Relaxed structures from a DFT study of In on Se's site in free-standing monolayer InSe

They can include metastable forms and reference structures, such as a clean host or a free molecule. Learned potentials proposed many of the starting structures, and made any amorphous part.

A slab (In73Se71, charge +2, net moment 1 μB), relaxed in r2SCAN+rVV10:
144
Lattice="24.0428 0 0 -12.0214 20.8217 0 0 0 21" pbc="T T F"
Se 4.143 2.265 7.703
Se 2.03 5.923 7.704
Se 8.082 2.3 7.807
Se 12.04 2.305 7.846
Se 19.964 2.264 7.837
Se 6.026 5.793 7.847
Se 10.038 5.787 7.832
Se -2.008 5.873 7.801
Se 4.029 9.319 7.808
Se 8.027 9.27 7.832
Se 12.031 9.259 7.849
Se 2 12.74 7.848
Se 6.012 12.743 7.846
Se -9.94 19.612 7.796
Se 9.937 19.624 7.832
Se -1.991 19.653 7.848
Se 16.01 2.301 7.857
Se 14.034 5.784 7.853
Se 18.037 5.78 7.889
Se -4.015 9.276 7.855
Se -0.001 9.269 7.872
Se 16.032 9.257 7.86
Se -6.008 12.725 7.865
Se -2.004 12.73 7.855
Se 10.022 12.731 7.853
Se 14.03 12.725 7.86
Se -7.998 16.174 7.853
Se -4.001 16.189 7.854
Se -0.001 16.193 7.857
Se 3.999 16.197 7.862
Se 7.993 16.182 7.856
Se 12.021 16.2 7.889
Se -5.997 19.656 7.872
Se 2.002 19.657 7.861
Se 6.005 19.661 7.905
Se 0.075 2.351 8.479
In 21.804 3.62 9.03
In 2.444 3.723 9.002
In 12.035 20.529 9.029
In 4.04 0.019 9.112
In 8.05 0.003 9.122
In 6.11 3.459 9.079
In 10.053 3.481 9.117
In 14.011 3.479 9.136
In 17.962 3.471 9.148
In 12.028 6.949 9.125
In -4.034 6.998 9.144
In 0.035 6.96 9.113
In 4.047 7.032 9.08
In 8.051 6.961 9.106
In 16.009 6.955 9.143
In -2.013 10.435 9.139
In 2.025 10.439 9.123
In 6.038 10.435 9.117
In 10.029 10.412 9.125
In 14.025 10.41 9.138
In 18.019 10.422 9.146
In -4.003 13.882 9.141
In -0.002 13.886 9.137
In 4.005 13.882 9.135
In 8.014 13.863 9.136
In 12.025 13.856 9.143
In 16.033 13.862 9.145
In -9.979 17.297 9.144
In -5.994 17.33 9.138
In -2 17.346 9.137
In 1.993 17.345 9.144
In 9.982 17.288 9.147
In 0 20.819 9.135
In 5.991 17.324 9.154
In 3.975 20.817 9.155
In 7.983 20.801 9.188
In 0.013 2.32 11.254
In 2.432 3.721 11.814
In 3.997 0.025 11.902
In 8.028 0.005 11.907
In 6.1 3.467 11.876
In 10.038 3.481 11.904
In 13.989 3.478 11.923
In 17.912 3.47 11.944
In 21.55 3.647 11.881
In 0.017 6.921 11.902
In 12.021 6.948 11.913
In 4.049 7.021 11.877
In 8.049 6.961 11.89
In 16 6.957 11.929
In 20.002 6.989 11.939
In -2.013 10.424 11.922
In 2.014 10.421 11.908
In 6.03 10.423 11.904
In 10.025 10.408 11.914
In 14.021 10.409 11.926
In 18.017 10.419 11.933
In 8.003 13.846 11.923
In 12.022 13.849 11.929
In -4.007 13.881 11.929
In -0.009 13.88 11.923
In 3.994 13.87 11.923
In 16.027 13.865 11.933
In 9.956 17.248 11.942
In -6.004 17.337 11.921
In -2.009 17.345 11.923
In 1.982 17.339 11.93
In 5.976 17.315 11.939
In 14.05 17.302 11.94
In 11.928 20.309 11.877
In -0.017 20.816 11.923
In 3.958 20.81 11.939
In 7.966 20.792 11.973
Se 6.017 5.788 13.126
Se 4.089 2.321 13.22
Se 8.048 2.313 13.196
Se 12.009 2.308 13.202
Se 15.968 2.299 13.234
Se -2 5.79 13.237
Se 10.02 5.786 13.187
Se 14.016 5.785 13.205
Se 18.023 5.784 13.199
Se 2.051 5.854 13.222
Se 0 9.227 13.16
Se -4.01 9.269 13.223
Se 4.023 9.285 13.197
Se 8.018 9.255 13.187
Se 12.02 9.254 13.198
Se 16.024 9.257 13.214
Se -6.01 12.725 13.212
Se -2.006 12.72 13.209
Se 1.991 12.714 13.2
Se 6 12.717 13.202
Se 10.014 12.717 13.205
Se 14.025 12.72 13.214
Se 7.971 16.149 13.234
Se -8.003 16.186 13.222
Se -4.013 16.195 13.209
Se -0.016 16.186 13.208
Se 3.98 16.177 13.215
Se 12.017 16.187 13.197
Se 5.97 19.641 13.214
Se -10.012 19.667 13.236
Se -6.034 19.679 13.158
Se -2.019 19.659 13.2
Se 1.974 19.651 13.215
Se 19.914 2.279 13.297
Se 9.927 19.576 13.297

A slab (In73Se71, charge +2, net moment 3 μB), relaxed in r2SCAN+rVV10:
144
Lattice="24.0428 0 0 -12.0214 20.8217 0 0 0 21" pbc="T T F"
Se 4.077 2.274 7.741
Se 19.97 2.274 7.741
Se -2 5.864 7.741
Se 2.004 5.864 7.741
Se -9.946 19.627 7.741
Se 9.951 19.627 7.741
Se 8.041 2.307 7.778
Se 12.024 2.311 7.783
Se 16.006 2.307 7.777
Se 5.995 5.774 7.835
Se 10.013 5.774 7.807
Se 14.034 5.774 7.805
Se 18.052 5.775 7.833
Se -4.011 9.28 7.777
Se 4.015 9.28 7.778
Se 8.004 9.255 7.807
Se 12.024 9.255 7.844
Se 16.043 9.255 7.802
Se -6.006 12.726 7.783
Se -2.005 12.72 7.824
Se 2.011 12.719 7.822
Se 6.01 12.727 7.783
Se 10.014 12.737 7.805
Se 14.033 12.736 7.802
Se -7.993 16.178 7.777
Se -4.012 16.195 7.823
Se 4.017 16.195 7.822
Se 7.998 16.178 7.777
Se 12.024 16.216 7.833
Se -2.004 19.673 7.822
Se 2.009 19.672 7.821
Se 0.003 9.241 7.856
Se 0.003 16.196 7.864
Se -6.02 19.673 7.855
Se 6.025 19.673 7.855
Se 0.002 2.314 8.704
In 3.992 0.01 9.114
In 8.02 0.017 9.094
In 12.024 0.016 9.084
In 16.027 0.017 9.093
In 20.055 0.011 9.114
In 6.059 3.443 9.079
In 17.988 3.444 9.078
In 10.031 3.455 9.075
In 14.017 3.456 9.074
In 2.335 3.661 9.094
In 21.712 3.662 9.094
In 0.002 6.922 9.114
In 8.014 6.94 9.072
In 12.025 6.918 9.064
In 16.033 6.942 9.071
In -4.005 6.996 9.078
In 4.008 6.995 9.079
In -6.002 10.427 9.073
In -2.018 10.406 9.093
In 2.022 10.407 9.094
In 6.004 10.429 9.075
In 10.001 10.424 9.064
In 14.049 10.424 9.064
In -7.995 13.88 9.073
In -4.019 13.874 9.083
In 0.003 13.86 9.086
In 4.023 13.875 9.084
In 7.999 13.881 9.074
In 12.025 13.884 9.071
In -9.968 17.325 9.078
In -6.022 17.341 9.093
In 6.025 17.341 9.093
In 9.973 17.326 9.078
In -2.02 17.364 9.086
In 2.026 17.364 9.086
In 12.024 20.441 9.094
In 0.001 2.314 11.546
In 3.981 0.016 11.911
In 8.021 0.016 11.878
In 12.024 0.015 11.872
In 16.027 0.017 11.877
In 20.066 0.017 11.911
In 6.086 3.451 11.875
In 10.037 3.456 11.86
In 14.011 3.457 11.86
In 17.961 3.452 11.874
In 2.42 3.71 11.903
In 21.626 3.712 11.903
In 0.002 6.91 11.911
In 8.022 6.944 11.858
In 12.025 6.92 11.856
In 16.025 6.946 11.856
In -4.026 7.015 11.874
In 4.029 7.015 11.875
In -6.007 10.432 11.859
In -2.017 10.406 11.878
In 2.021 10.407 11.878
In 6.009 10.434 11.861
In 10.002 10.423 11.856
In 14.048 10.424 11.855
In -7.993 13.873 11.859
In -4.018 13.874 11.872
In 0.003 13.861 11.876
In 4.022 13.876 11.872
In 7.996 13.874 11.86
In 12.025 13.874 11.856
In -9.962 17.298 11.874
In -6.021 17.341 11.878
In 6.025 17.341 11.877
In 9.967 17.298 11.874
In -2.019 17.364 11.876
In 2.025 17.363 11.876
In 12.024 20.342 11.903
Se 6.013 5.785 13.115
Se 10.02 5.778 13.122
Se 14.029 5.778 13.123
Se 18.033 5.786 13.114
Se 0.002 9.252 13.13
Se 8.011 9.258 13.122
Se 12.025 9.255 13.076
Se 16.036 9.258 13.125
Se -2.007 12.724 13.138
Se 2.012 12.724 13.141
Se 10.016 12.73 13.123
Se 14.032 12.729 13.125
Se -4.009 16.191 13.139
Se 0.003 16.196 13.098
Se 4.014 16.192 13.141
Se 12.024 16.194 13.114
Se -6.011 19.667 13.13
Se -1.999 19.672 13.141
Se 2.004 19.671 13.141
Se 6.015 19.667 13.13
Se 8.063 2.313 13.18
Se 12.024 2.316 13.161
Se 15.984 2.313 13.179
Se -4.028 9.296 13.179
Se 4.031 9.296 13.18
Se -6.011 12.723 13.16
Se 6.015 12.725 13.161
Se -7.987 16.155 13.179
Se 7.992 16.156 13.179
Se 4.128 2.299 13.259
Se 19.919 2.3 13.259
Se -2.049 5.896 13.259
Se 2.052 5.894 13.259
Se -9.943 19.569 13.259
Se 9.948 19.57 13.259

A slab (In73Se71, net moment 3 μB), relaxed in r2SCAN+rVV10:
144
Lattice="24.0428 0 0 -12.0214 20.8217 0 0 0 21" pbc="T T F"
Se 4.012 2.304 7.541
Se 8.015 2.311 7.533
Se 12.021 2.311 7.53
Se 16.026 2.311 7.533
Se 20.03 2.304 7.542
Se -1.999 5.792 7.542
Se 1.998 5.792 7.541
Se 6.009 5.782 7.532
Se 10.017 5.782 7.528
Se 14.025 5.782 7.528
Se 18.033 5.782 7.532
Se -4.007 9.256 7.533
Se -0.001 9.253 7.543
Se 4.005 9.256 7.533
Se 8.013 9.254 7.528
Se 12.021 9.253 7.525
Se 16.028 9.253 7.528
Se -6.01 12.725 7.529
Se -2.004 12.724 7.535
Se 2.002 12.724 7.535
Se 6.008 12.725 7.529
Se 10.017 12.724 7.528
Se 14.025 12.724 7.528
Se -8.012 16.193 7.533
Se -4.008 16.194 7.536
Se -0.001 16.194 7.535
Se 4.006 16.194 7.536
Se 8.011 16.193 7.533
Se 12.021 16.195 7.531
Se -10.008 19.664 7.542
Se -6.012 19.664 7.543
Se -2.004 19.664 7.536
Se 2.003 19.664 7.536
Se 6.01 19.664 7.543
Se 10.007 19.664 7.541
Se -0.001 2.313 7.572
In 8.016 0 8.814
In 12.021 0 8.809
In 16.026 0 8.814
In 2.017 3.477 8.818
In 6.014 3.47 8.809
In 10.019 3.47 8.805
In 14.022 3.47 8.805
In 18.027 3.47 8.809
In 22.025 3.477 8.821
In -4.01 6.943 8.81
In -0.001 6.945 8.83
In 4.009 6.943 8.809
In 8.014 6.94 8.803
In 12.021 6.94 8.802
In 16.027 6.94 8.804
In -6.012 10.412 8.805
In -2.006 10.412 8.814
In 2.004 10.412 8.814
In 6.011 10.412 8.805
In 10.018 10.41 8.801
In 14.024 10.41 8.802
In -8.014 13.879 8.805
In -4.008 13.88 8.809
In -0.001 13.881 8.811
In 4.007 13.88 8.809
In 8.013 13.879 8.805
In 12.021 13.88 8.804
In -10.017 17.347 8.809
In -6.011 17.349 8.813
In 6.009 17.348 8.814
In 10.016 17.347 8.809
In -2.004 17.35 8.811
In 2.002 17.35 8.811
In -8.01 20.818 8.829
In 8.009 20.818 8.828
In 12.021 20.806 8.821
In -0.001 0.004 11.625
In 8.018 0 11.599
In 12.021 -0.001 11.594
In 16.024 0 11.599
In -2.001 3.467 11.625
In 2 3.468 11.622
In 6.03 3.474 11.593
In 10.023 3.47 11.59
In 14.018 3.47 11.59
In 18.011 3.474 11.593
In -0.001 6.945 11.615
In 8.018 6.943 11.589
In 12.021 6.941 11.586
In 16.023 6.943 11.589
In 4.02 6.955 11.593
In 20.021 6.955 11.594
In -6.015 10.415 11.59
In -2.007 10.414 11.599
In 2.005 10.413 11.599
In 6.014 10.415 11.589
In 10.019 10.409 11.586
In 14.023 10.409 11.586
In -8.013 13.875 11.59
In -4.008 13.88 11.594
In -0.001 13.882 11.596
In 4.006 13.88 11.594
In 8.011 13.875 11.59
In 12.021 13.875 11.589
In -6.01 17.346 11.599
In 6.009 17.347 11.599
In 10.011 17.331 11.593
In 14.03 17.331 11.593
In -2.003 17.35 11.596
In 2.002 17.35 11.596
In -8.01 20.818 11.614
In 8.009 20.818 11.613
Se 4.042 2.314 12.883
Se 8.029 2.313 12.874
Se 12.021 2.313 12.87
Se 16.012 2.313 12.874
Se 19.998 2.313 12.883
Se -2.023 5.814 12.883
Se 2.022 5.814 12.883
Se 6.018 5.787 12.868
Se 10.02 5.784 12.864
Se 14.021 5.784 12.864
Se 18.024 5.787 12.869
Se -4.016 9.267 12.874
Se -0.001 9.265 12.877
Se 4.015 9.266 12.874
Se 8.016 9.255 12.864
Se 12.021 9.253 12.863
Se 16.025 9.255 12.864
Se -6.011 12.724 12.87
Se -2.005 12.727 12.872
Se 2.003 12.727 12.872
Se 6.01 12.724 12.87
Se 10.017 12.72 12.864
Se 14.024 12.72 12.864
Se -8.008 16.18 12.874
Se -4.005 16.192 12.872
Se -0.001 16.194 12.872
Se 4.003 16.192 12.872
Se 8.007 16.18 12.874
Se 12.021 16.185 12.868
Se -10.001 19.632 12.883
Se 9.999 19.632 12.883
Se -6.001 19.658 12.877
Se -2.001 19.663 12.872
Se 1.999 19.663 12.872
Se 6 19.658 12.877
In 0.001 2.313 13.475

A slab (In73Se71, net moment 1 μB), relaxed in r2SCAN+rVV10:
144
Lattice="24.0428 0 0 -12.0214 20.8217 0 0 0 21" pbc="T T F"
Se 8.028 9.265 7.75
Se 4.029 2.319 7.795
Se 8.039 2.309 7.766
Se 12.034 2.305 7.759
Se 16.032 2.305 7.78
Se 20.035 2.289 7.814
Se -1.985 5.789 7.829
Se 2.018 5.801 7.795
Se 6.021 5.789 7.785
Se 10.035 5.789 7.751
Se 14.043 5.785 7.763
Se 18.055 5.776 7.814
Se -4 9.249 7.798
Se 0.003 9.231 7.838
Se 4.015 9.278 7.764
Se 12.038 9.262 7.755
Se 16.043 9.255 7.775
Se -6.006 12.726 7.788
Se -2.005 12.717 7.793
Se 1.997 12.72 7.787
Se 6.009 12.738 7.756
Se 10.028 12.736 7.76
Se 14.034 12.733 7.774
Se -8.014 16.2 7.795
Se -4.014 16.198 7.793
Se -0.008 16.191 7.786
Se 4.001 16.195 7.785
Se 8.006 16.199 7.777
Se 12.026 16.215 7.81
Se -10.005 19.675 7.824
Se -6.03 19.68 7.837
Se -2.011 19.662 7.788
Se 2.001 19.66 7.786
Se 6.018 19.669 7.836
Se 9.995 19.672 7.807
Se 0.07 2.344 8.136
In 10.038 3.477 9.031
In 14.026 3.472 9.039
In 12.035 6.948 9.029
In 4.021 6.971 9.049
In 8.036 6.953 9.031
In 6.027 10.424 9.028
In 10.031 10.417 9.028
In 14.035 10.415 9.042
In 8.016 13.878 9.035
In 3.997 0.038 9.117
In 8.02 0.012 9.073
In 12.017 0.001 9.054
In 16.012 0.001 9.074
In 6.043 3.467 9.051
In 18.027 3.455 9.073
In 21.969 3.504 9.144
In -3.992 6.947 9.092
In 0.031 6.915 9.119
In 16.035 6.943 9.054
In -6.005 10.412 9.062
In -2.004 10.41 9.082
In 2.018 10.411 9.073
In -8.009 13.884 9.061
In -4.005 13.883 9.067
In -0.003 13.879 9.065
In 4.006 13.877 9.053
In 12.027 13.883 9.051
In 1.995 17.347 9.061
In 6.004 17.336 9.073
In -10.004 17.359 9.089
In -6.013 17.351 9.081
In -2.007 17.351 9.065
In 10.001 17.351 9.068
In 8.018 20.819 9.125
In 2.195 3.581 9.245
In 12.015 20.725 9.153
In 12.007 0 11.84
In 6.119 3.484 11.834
In 10.056 3.481 11.814
In 13.998 3.476 11.822
In 4.076 7.034 11.832
In 8.053 6.962 11.814
In 12.035 6.952 11.814
In 16.023 6.951 11.838
In -6.012 10.419 11.846
In 6.041 10.44 11.811
In 10.036 10.415 11.813
In 14.033 10.414 11.827
In -8.008 13.875 11.845
In -0.006 13.879 11.849
In 4.001 13.87 11.839
In 8.006 13.852 11.818
In 12.028 13.868 11.834
In -2.01 17.349 11.849
In 1.986 17.342 11.846
In 3.985 0.042 11.909
In 8.019 0.014 11.858
In 17.93 3.462 11.858
In 21.699 3.527 11.928
In 0.028 6.909 11.912
In -4.017 6.972 11.879
In -2.008 10.416 11.865
In 2.02 10.412 11.858
In -4.006 13.884 11.853
In -9.997 17.327 11.875
In -6.012 17.348 11.864
In 5.986 17.318 11.856
In 9.957 17.262 11.853
In 11.885 20.501 11.938
In 3.965 20.816 11.857
In 7.977 20.796 11.919
In 2.306 3.661 12.051
In 0.049 2.334 12.688
Se 8.102 2.325 13.132
Se 12.025 2.313 13.114
Se 15.948 2.304 13.142
Se 6.057 5.812 13.091
Se 10.043 5.794 13.094
Se 14.021 5.787 13.103
Se 18.014 5.784 13.122
Se 0.002 9.262 13.127
Se 4.063 9.33 13.131
Se 8.036 9.271 13.092
Se 12.031 9.259 13.098
Se 16.026 9.259 13.116
Se -6.01 12.725 13.127
Se -2.006 12.73 13.134
Se 1.998 12.728 13.125
Se 6.012 12.727 13.113
Se 10.019 12.718 13.1
Se 14.028 12.718 13.115
Se 7.964 16.125 13.139
Se -7.999 16.168 13.15
Se -4.006 16.193 13.133
Se -0.012 16.189 13.127
Se 3.978 16.175 13.126
Se 12.011 16.177 13.117
Se 5.949 19.629 13.136
Se -6.009 19.667 13.125
Se -2.006 19.66 13.125
Se 1.972 19.65 13.127
Se 4.234 2.32 13.237
Se 19.831 2.269 13.245
Se -2.034 5.828 13.206
Se 2.126 5.994 13.243
Se -4.021 9.282 13.152
Se -9.999 19.614 13.202
Se 9.868 19.495 13.25

A slab (In73Se71, net moment 1 μB), relaxed in r2SCAN+rVV10:
144
Lattice="24.0428 0 0 -12.0214 20.8217 0 0 0 21" pbc="T T F"
Se 0.024 2.329 7.099
Se 4.035 2.332 7.232
Se 2.015 5.831 7.234
Se 9.965 19.65 7.23
Se -10.022 19.673 7.237
Se 8.031 2.324 7.31
Se 12.031 2.32 7.334
Se 16.034 2.313 7.33
Se 20.038 2.298 7.289
Se -1.987 5.777 7.288
Se 6.036 5.808 7.286
Se 10.041 5.794 7.33
Se 14.045 5.788 7.348
Se 18.047 5.779 7.336
Se -0.007 9.271 7.3
Se 4.013 9.276 7.305
Se 8.03 9.271 7.324
Se 12.039 9.262 7.348
Se -2.022 12.726 7.333
Se 1.988 12.728 7.323
Se 6.006 12.732 7.317
Se 10.026 12.735 7.335
Se -4.024 16.193 7.331
Se -0.022 16.193 7.329
Se 3.981 16.189 7.318
Se 7.993 16.189 7.308
Se 12.019 16.199 7.318
Se -6.003 19.663 7.28
Se -2.015 19.667 7.326
Se 1.98 19.663 7.322
Se 5.974 19.653 7.293
Se -4.007 9.234 7.36
Se 16.04 9.253 7.361
Se -6.023 12.72 7.367
Se 14.03 12.728 7.355
Se -8.033 16.203 7.352
In 24.007 0.048 8.437
In 4 0.021 8.502
In -1.935 3.428 8.517
In 1.983 3.482 8.46
In 6.008 3.487 8.544
In 4.011 6.945 8.548
In 7.998 0.009 8.584
In 12.008 0.003 8.603
In 10.026 3.479 8.602
In 14.038 3.469 8.614
In 18.06 3.455 8.593
In -3.971 6.902 8.611
In 0.014 6.944 8.555
In 12.041 6.946 8.618
In 16.055 6.933 8.626
In 8.029 6.953 8.589
In -5.999 10.402 8.641
In -1.999 10.41 8.605
In 1.997 10.409 8.587
In 6.015 10.419 8.591
In 10.03 10.422 8.611
In 14.039 10.415 8.632
In -8.02 13.893 8.637
In -4.013 13.886 8.62
In -0.015 13.879 8.604
In 3.996 13.878 8.595
In 8.007 13.886 8.596
In 12.023 13.895 8.613
In -10.041 17.407 8.574
In -6.018 17.371 8.595
In -2.021 17.355 8.603
In 1.984 17.35 8.599
In 5.989 17.35 8.582
In 9.999 17.371 8.556
In 3.992 20.814 8.59
In 7.991 20.806 8.559
In 23.741 0.349 11.211
In 3.963 0.061 11.28
In -1.656 3.099 11.303
In 1.77 3.468 11.27
In 6.009 3.516 11.33
In 0.018 6.909 11.341
In 4.023 6.941 11.331
In 9.992 17.369 11.34
In 7.969 0.019 11.37
In 11.993 0.003 11.387
In 18.103 3.444 11.377
In 10.02 3.479 11.388
In 14.049 3.465 11.399
In -3.91 6.802 11.398
In 12.047 6.944 11.403
In 16.073 6.924 11.412
In 8.036 6.957 11.374
In -5.981 10.379 11.427
In -1.999 10.393 11.389
In 1.992 10.391 11.373
In 6.013 10.416 11.376
In 10.033 10.425 11.396
In 14.046 10.417 11.418
In -8.033 13.921 11.423
In -4.021 13.889 11.404
In -0.021 13.873 11.39
In 3.989 13.87 11.38
In 8.005 13.886 11.38
In 12.025 13.906 11.398
In 1.976 17.348 11.384
In 5.982 17.342 11.367
In -6.045 17.39 11.379
In -2.036 17.358 11.389
In 13.938 17.465 11.367
In 3.979 20.813 11.375
In 7.954 20.791 11.35
Se 3.92 2.38 12.528
Se -10.226 19.942 12.491
Se 7.984 2.335 12.639
Se 16.068 2.303 12.649
Se 20.146 2.284 12.587
Se -1.867 5.518 12.553
Se 2.032 5.77 12.595
Se 6.02 5.802 12.634
Se -0.003 9.212 12.648
Se 4.01 9.245 12.635
Se 8 16.205 12.638
Se -8.088 16.29 12.644
Se -6.098 19.72 12.627
Se 9.99 19.677 12.598
Se 12.023 2.317 12.663
Se 18.079 5.744 12.676
Se 10.028 5.793 12.662
Se 14.051 5.779 12.676
Se -3.963 9.161 12.651
Se 16.044 9.241 12.693
Se 8.02 9.266 12.656
Se 12.031 9.261 12.678
Se -6.022 12.727 12.677
Se -2.021 12.711 12.669
Se 1.986 12.706 12.652
Se 6.002 12.727 12.656
Se 10.017 12.746 12.663
Se 14.017 12.742 12.689
Se -4.052 16.217 12.665
Se -0.031 16.193 12.66
Se 3.982 16.185 12.652
Se 11.995 16.243 12.652
Se 5.971 19.647 12.654
Se -2.052 19.68 12.653
Se 1.973 19.663 12.659
In 0.898 1.855 13.901

A slab (In73Se71, charge +1), relaxed in r2SCAN+rVV10:
144
Lattice="24.0428 0 0 -12.0214 20.8217 0 0 0 21" pbc="T T F"
Se 4.148 2.288 7.659
Se 2.054 5.919 7.657
Se 8.111 2.299 7.76
Se 12.058 2.306 7.809
Se 16.028 2.299 7.832
Se 19.999 2.262 7.841
Se -1.988 5.839 7.799
Se 6.044 5.802 7.814
Se 10.059 5.795 7.789
Se 14.054 5.789 7.822
Se -4.006 9.262 7.842
Se 4.043 9.345 7.759
Se 8.045 9.284 7.789
Se 12.05 9.271 7.816
Se 16.047 9.26 7.839
Se -2.004 12.725 7.833
Se 2 12.74 7.821
Se 10.037 12.748 7.823
Se 14.039 12.739 7.84
Se 6.023 12.76 7.809
Se -8.008 16.195 7.845
Se -4.008 16.194 7.834
Se -0.003 16.193 7.832
Se 4.001 16.2 7.837
Se 8.003 16.203 7.835
Se -9.963 19.654 7.807
Se -1.993 19.653 7.822
Se 2.005 19.656 7.837
Se 9.958 19.662 7.848
Se 18.061 5.774 7.883
Se 0.007 9.25 7.864
Se -6.006 12.728 7.853
Se 12.027 16.226 7.886
Se -6.011 19.673 7.867
Se 6.015 19.667 7.905
Se 0.138 2.4 8.706
In 6.121 3.447 9.027
In 4.042 7.048 9.026
In 8.046 0.015 9.095
In 12.021 0.001 9.102
In 15.999 -0.001 9.135
In 4.024 0.076 9.097
In 10.067 3.486 9.073
In 14.029 3.48 9.1
In 17.994 3.455 9.132
In 21.825 3.611 9.115
In 2.607 3.82 9.14
In 0.072 6.916 9.092
In -3.99 6.976 9.137
In 8.064 6.969 9.06
In 12.045 6.955 9.086
In 16.033 6.953 9.118
In -6.006 10.419 9.128
In -2.001 10.423 9.119
In 2.032 10.431 9.093
In 6.049 10.446 9.074
In 10.042 10.424 9.087
In 14.041 10.42 9.11
In -8.005 13.883 9.13
In -3.998 13.886 9.12
In -0.002 13.883 9.11
In 4.008 13.881 9.103
In 8.025 13.881 9.102
In 12.035 13.879 9.12
In -9.98 17.349 9.141
In -5.999 17.348 9.121
In -2.003 17.348 9.111
In 1.993 17.345 9.117
In 5.995 17.327 9.136
In 9.987 17.327 9.136
In 12.037 20.581 9.115
In 7.996 20.814 9.203
In 0.065 2.351 11.514
In 6.119 3.468 11.823
In 4.058 7.032 11.822
In 8.066 6.971 11.841
In 8.02 0.022 11.881
In 11.996 -0.002 11.89
In 3.974 0.074 11.895
In 10.051 3.487 11.858
In 13.991 3.481 11.884
In 17.905 3.454 11.925
In 21.548 3.512 11.933
In 2.406 3.697 11.92
In -3.985 6.944 11.931
In 0.047 6.871 11.89
In 12.039 6.956 11.873
In 16.024 6.957 11.902
In -6.003 10.41 11.915
In -2.003 10.41 11.9
In 2.026 10.403 11.879
In 6.041 10.43 11.859
In 10.04 10.418 11.874
In 14.039 10.419 11.898
In 8.006 13.846 11.886
In -8.011 13.887 11.916
In -4.002 13.883 11.907
In -0.009 13.872 11.895
In 3.992 13.859 11.89
In 12.033 13.869 11.905
In 9.941 17.249 11.929
In -2.015 17.347 11.896
In 1.975 17.334 11.902
In 5.966 17.301 11.919
In -10.003 17.367 11.935
In -6.01 17.352 11.902
In 11.816 20.372 11.935
In 3.941 20.809 11.918
In 7.939 20.78 11.994
Se 6.041 5.801 13.061
Se 10.039 5.796 13.141
Se 0.009 9.211 13.121
Se 8.035 9.266 13.141
Se -6.04 19.692 13.125
Se 4.194 2.336 13.241
Se 8.082 2.328 13.161
Se 12.015 2.313 13.164
Se 15.943 2.296 13.21
Se -1.972 5.734 13.228
Se 14.027 5.788 13.167
Se 18.034 5.777 13.17
Se 2.115 5.928 13.236
Se -3.995 9.249 13.199
Se 4.052 9.303 13.16
Se 12.034 9.261 13.16
Se 16.035 9.259 13.188
Se -6.006 12.726 13.185
Se -2.004 12.714 13.183
Se 1.99 12.705 13.166
Se 6.006 12.718 13.164
Se 10.022 12.723 13.168
Se 14.032 12.727 13.189
Se 7.956 16.129 13.212
Se -8.011 16.206 13.202
Se -4.015 16.197 13.184
Se -0.023 16.18 13.178
Se 3.964 16.161 13.187
Se 12.016 16.199 13.175
Se 1.954 19.644 13.186
Se 5.924 19.615 13.203
Se -10.043 19.716 13.232
Se -2.025 19.662 13.167
Se 19.822 2.244 13.343
Se 9.852 19.518 13.343
